Relaxed surfaces of SrCoGa4 (Pmma)

Miller indices refer to the conventional cell with roughly a = 7.7 Å, b = 4.0 Å, c = 7.3 Å. A slab's termination, or an adsorbate's site, needn't be the most stable one. Unless it was free, the lattice is the bulk crystal's, which may come from another functional.

A (001) slab (4 Co, 16 Ga and 4 Sr atoms), relaxed in r2SCAN:
24
Lattice="3.9623 0 0 0 7.6984 0 0 0 28.3679" pbc="T T F"
Sr 0 1.925 7.792
Ga 1.981 4.452 8.446
Ga 1.981 7.096 8.446
Co 0 5.774 9.263
Ga 1.981 1.925 10.215
Ga 0 3.873 10.545
Ga 0 7.675 10.545
Ga 1.981 5.774 10.919
Co 0 1.925 11.755
Ga 1.981 0.542 12.586
Ga 1.981 3.307 12.586
Sr 0 5.774 13.453
Sr 0 1.925 14.915
Ga 1.981 4.391 15.782
Ga 1.981 7.156 15.782
Co 0 5.774 16.613
Ga 1.981 1.925 17.449
Ga 0 0.024 17.823
Ga 0 3.825 17.823
Ga 1.981 5.774 18.153
Co 0 1.925 19.105
Ga 1.981 0.602 19.922
Ga 1.981 3.247 19.922
Sr 0 5.774 20.576

A (001) slab with Sr2 beyond the crystal's formula (8 Co, 32 Ga and 10 Sr atoms), relaxed in r2SCAN:
50
Lattice="3.9623 0 0 0 15.3968 0 0 0 31.4013" pbc="T T F"
Sr 0 13.479 7.818
Sr 0 2.02 9.253
Sr 0 9.529 9.252
Ga 1.981 4.454 10.014
Ga 1.981 7.086 9.996
Ga 1.981 12.08 9.958
Ga 1.981 14.875 9.963
Co 0 5.764 10.821
Co 0 13.48 10.847
Ga 1.981 1.914 11.705
Ga 1.981 9.636 11.698
Ga 0 0.015 12.044
Ga 0 11.542 12.038
Ga 0 3.854 12.083
Ga 0 7.686 12.069
Ga 1.981 13.472 12.404
Ga 1.981 5.776 12.458
Co 0 1.92 13.314
Co 0 9.625 13.281
Ga 1.981 0.566 14.117
Ga 1.981 3.293 14.113
Ga 1.981 8.25 14.105
Ga 1.981 10.979 14.103
Sr 0 13.467 14.901
Sr 0 5.779 14.963
Sr 0 9.617 16.439
Sr 0 1.929 16.501
Ga 1.981 4.418 17.298
Ga 1.981 7.146 17.296
Ga 1.981 12.104 17.288
Ga 1.981 14.831 17.284
Co 0 5.772 18.12
Co 0 13.476 18.087
Ga 1.981 9.621 18.943
Ga 1.981 1.925 18.997
Ga 0 7.711 19.332
Ga 0 11.543 19.319
Ga 0 3.855 19.364
Ga 0 15.382 19.358
Ga 1.981 5.76 19.703
Ga 1.981 13.483 19.697
Co 0 1.917 20.555
Co 0 9.632 20.58
Ga 1.981 0.522 21.439
Ga 1.981 3.316 21.443
Ga 1.981 8.311 21.405
Ga 1.981 10.942 21.387
Sr 0 5.868 22.149
Sr 0 13.377 22.148
Sr 0 1.918 23.583

A (001) slab with Ga2Sr2 beyond the crystal's formula (8 Co, 34 Ga and 10 Sr atoms), relaxed in r2SCAN:
52
Lattice="7.6984 0 0 0 7.9246 0 0 0 31.4013" pbc="T T F"
Sr 5.774 3.962 7.864
Ga 5.774 0 8.426
Sr 1.925 0 9.072
Sr 1.925 3.962 9.363
Ga 4.387 1.953 9.976
Ga 7.16 1.953 9.976
Ga 4.387 5.972 9.976
Ga 7.16 5.972 9.976
Co 5.774 3.962 10.815
Co 5.774 0 10.905
Ga 1.925 1.936 11.693
Ga 1.925 5.988 11.693
Ga 0.038 0 12.046
Ga 3.811 0 12.046
Ga 3.872 3.962 12.084
Ga 7.675 3.962 12.084
Ga 5.774 1.982 12.409
Ga 5.774 5.942 12.409
Co 1.925 3.962 13.261
Co 1.925 0 13.36
Ga 0.572 1.988 14.115
Ga 3.278 1.988 14.115
Ga 0.572 5.937 14.115
Ga 3.278 5.937 14.115
Sr 5.774 0 14.885
Sr 5.774 3.962 14.927
Sr 1.925 0 16.516
Sr 1.925 3.962 16.474
Ga 4.421 1.988 17.286
Ga 7.127 1.988 17.286
Ga 4.421 5.937 17.286
Ga 7.127 5.937 17.286
Co 5.774 0 18.041
Co 5.774 3.962 18.141
Ga 1.925 1.982 18.992
Ga 1.925 5.942 18.992
Ga 0.023 3.962 19.318
Ga 3.826 3.962 19.318
Ga 3.887 0 19.356
Ga 7.66 0 19.356
Ga 5.774 1.936 19.709
Ga 5.774 5.988 19.709
Co 1.925 0 20.497
Co 1.925 3.962 20.586
Ga 0.538 1.953 21.426
Ga 3.311 1.953 21.426
Ga 0.538 5.972 21.426
Ga 3.311 5.972 21.426
Sr 5.774 3.962 22.038
Sr 5.774 0 22.33
Ga 1.925 0 22.976
Sr 1.925 3.962 23.538

A (001) slab with Sr2 beyond the crystal's formula (4 Co, 16 Ga and 6 Sr atoms), relaxed in r2SCAN:
26
Lattice="3.9623 0 0 0 7.6984 0 0 0 31.4013" pbc="T T F"
Sr 0 5.774 7.84
Sr 0 1.925 9.226
Ga 1.981 4.391 9.994
Ga 1.981 7.157 9.994
Co 0 5.774 10.881
Ga 1.981 1.925 11.687
Ga 0 0.018 12.062
Ga 0 3.831 12.062
Ga 1.981 5.774 12.425
Co 0 1.925 13.323
Ga 1.981 0.576 14.113
Ga 1.981 3.274 14.113
Sr 0 5.774 14.9
Sr 0 1.925 16.501
Ga 1.981 4.425 17.288
Ga 1.981 7.123 17.288
Co 0 5.774 18.079
Ga 1.981 1.925 18.976
Ga 0 3.867 19.339
Ga 0 7.68 19.339
Ga 1.981 5.774 19.714
Co 0 1.925 20.52
Ga 1.981 0.542 21.408
Ga 1.981 3.308 21.408
Sr 0 5.774 22.176
Sr 0 1.925 23.562

A (001) slab with Ga2 beyond the crystal's formula (4 Co, 18 Ga and 4 Sr atoms), relaxed in r2SCAN:
26
Lattice="3.9623 0 0 0 7.6984 0 0 0 31.4013" pbc="T T F"
Ga 0 5.774 8.415
Sr 0 1.925 9.109
Ga 1.981 4.391 9.946
Ga 1.981 7.157 9.946
Co 0 5.774 10.902
Ga 1.981 1.925 11.656
Ga 0 0.03 12.038
Ga 0 3.819 12.038
Ga 1.981 5.774 12.402
Co 0 1.925 13.312
Ga 1.981 0.574 14.095
Ga 1.981 3.275 14.095
Sr 0 5.774 14.893
Sr 0 1.925 16.508
Ga 1.981 4.424 17.306
Ga 1.981 7.124 17.306
Co 0 5.774 18.089
Ga 1.981 1.925 18.999
Ga 0 3.879 19.363
Ga 0 7.669 19.363
Ga 1.981 5.774 19.746
Co 0 1.925 20.499
Ga 1.981 0.542 21.456
Ga 1.981 3.307 21.456
Sr 0 5.774 22.292
Ga 0 1.925 22.987

A (001) slab (2 Co, 8 Ga and 2 Sr atoms), relaxed in RPBE:
12
Lattice="4.042 0 0 0 7.8794 0 0 0 21.2652" pbc="T T F"
Sr 0 1.97 7.797
Ga 2.021 4.536 8.41
Ga 2.021 7.283 8.41
Co 0 5.91 9.321
Ga 2.021 1.97 10.333
Ga 0 0 10.633
Ga 0 3.94 10.633
Ga 2.021 5.91 10.932
Co 0 1.97 11.944
Ga 2.021 0.597 12.855
Ga 2.021 3.343 12.855
Sr 0 5.91 13.468

A (001) slab with H added as an adsorbate (4 Co, 16 Ga, 1 H and 4 Sr atoms), relaxed in RPBE with the first 14 atoms held:
25
Lattice="-8.084 0 0 -4.042 -7.8794 0 0 0 21.2652" pbc="T T F"
Sr -8.084 -5.91 6.547
Sr -4.042 -5.91 6.547
Ga -6.063 -3.343 7.16
Ga -2.021 -3.343 7.16
Ga -6.063 -0.597 7.16
Ga -2.021 -0.597 7.16
Co -8.084 -1.97 8.071
Co -4.042 -1.97 8.071
Ga -10.105 -5.91 9.083
Ga -6.063 -5.91 9.083
Ga -8.084 -3.94 9.383
Ga -4.042 -3.94 9.383
Ga -4.042 0 9.383
Ga 0 0 9.383
Ga -2.021 -1.965 9.68
Ga -6.063 -1.947 9.69
Co -8.104 -5.923 10.704
Co -4.021 -5.923 10.704
Ga -10.105 -7.226 11.53
Ga -6.061 -7.29 11.576
Ga -10.105 -4.505 11.636
Ga -6.063 -4.54 11.562
Sr -4.065 -1.951 12.227
Sr -8.063 -1.95 12.226
H -6.064 -0.46 12.904

A (001) slab with H added as an adsorbate (4 Co, 16 Ga, 1 H and 4 Sr atoms), relaxed in RPBE with the first 14 atoms held:
25
Lattice="-8.084 0 0 -4.042 -7.8794 0 0 0 21.2652" pbc="T T F"
Sr -8.084 -5.91 6.547
Sr -4.042 -5.91 6.547
Ga -6.063 -3.343 7.16
Ga -2.021 -3.343 7.16
Ga -6.063 -0.597 7.16
Ga -2.021 -0.597 7.16
Co -8.084 -1.97 8.071
Co -4.042 -1.97 8.071
Ga -10.105 -5.91 9.083
Ga -6.063 -5.91 9.083
Ga -8.084 -3.94 9.383
Ga -4.042 -3.94 9.383
Ga -4.042 0 9.383
Ga 0 0 9.383
Ga -6.063 -1.97 9.719
Ga -2.021 -1.97 9.718
Co -8.084 -5.91 10.719
Co -4.042 -5.91 10.719
Ga -6.063 -7.241 11.45
Ga -10.105 -4.578 11.45
Ga -10.105 -7.331 11.563
Ga -6.063 -4.488 11.563
Sr -8.172 -1.97 12.39
Sr -3.954 -1.97 12.39
H -2.021 -1.97 13.722

A (001) slab with H added as an adsorbate (4 Co, 16 Ga, 1 H and 4 Sr atoms), relaxed in RPBE with the first 14 atoms held:
25
Lattice="-8.084 0 0 -4.042 -7.8794 0 0 0 21.2652" pbc="T T F"
Sr -8.084 -5.91 6.547
Sr -4.042 -5.91 6.547
Ga -6.063 -3.343 7.16
Ga -2.021 -3.343 7.16
Ga -6.063 -0.597 7.16
Ga -2.021 -0.597 7.16
Co -8.084 -1.97 8.071
Co -4.042 -1.97 8.071
Ga -10.105 -5.91 9.083
Ga -6.063 -5.91 9.083
Ga -8.084 -3.94 9.383
Ga -4.042 -3.94 9.383
Ga -4.042 0 9.383
Ga 0 0 9.383
Ga -6.063 -1.97 9.672
Ga -2.021 -1.97 9.673
Co -8.086 -5.91 10.706
Co -4.04 -5.91 10.772
Ga -10.065 -7.307 11.595
Ga -6.103 -7.305 11.594
Ga -10.066 -4.512 11.596
Ga -6.103 -4.512 11.592
Sr -8.085 -1.956 12.204
Sr -4.043 -1.983 12.204
H -4.016 -5.916 12.287

A (001) slab with OH added as an adsorbate (4 Co, 16 Ga, 1 H, 1 O and 4 Sr atoms), relaxed in RPBE with the first 14 atoms held:
26
Lattice="-8.084 0 0 -4.042 -7.8794 0 0 0 21.2652" pbc="T T F"
Sr -8.084 -5.91 6.547
Sr -4.042 -5.91 6.547
Ga -6.063 -3.343 7.16
Ga -2.021 -3.343 7.16
Ga -6.063 -0.597 7.16
Ga -2.021 -0.597 7.16
Co -8.084 -1.97 8.071
Co -4.042 -1.97 8.071
Ga -10.105 -5.91 9.083
Ga -6.063 -5.91 9.083
Ga -8.084 -3.94 9.383
Ga -4.042 -3.94 9.383
Ga -4.042 0 9.383
Ga 0 0 9.383
Ga -6.063 -1.971 9.725
Ga -2.021 -1.969 9.738
Co -8.084 -5.908 10.715
Co -4.042 -5.908 10.715
Ga -10.105 -7.221 11.435
Ga -6.063 -4.588 11.416
Ga -6.063 -7.341 11.58
Ga -10.105 -4.467 11.571
Sr -7.961 -1.96 12.45
Sr -4.165 -1.96 12.45
O -6.063 -2.049 13.939
H -6.063 -2.336 14.864
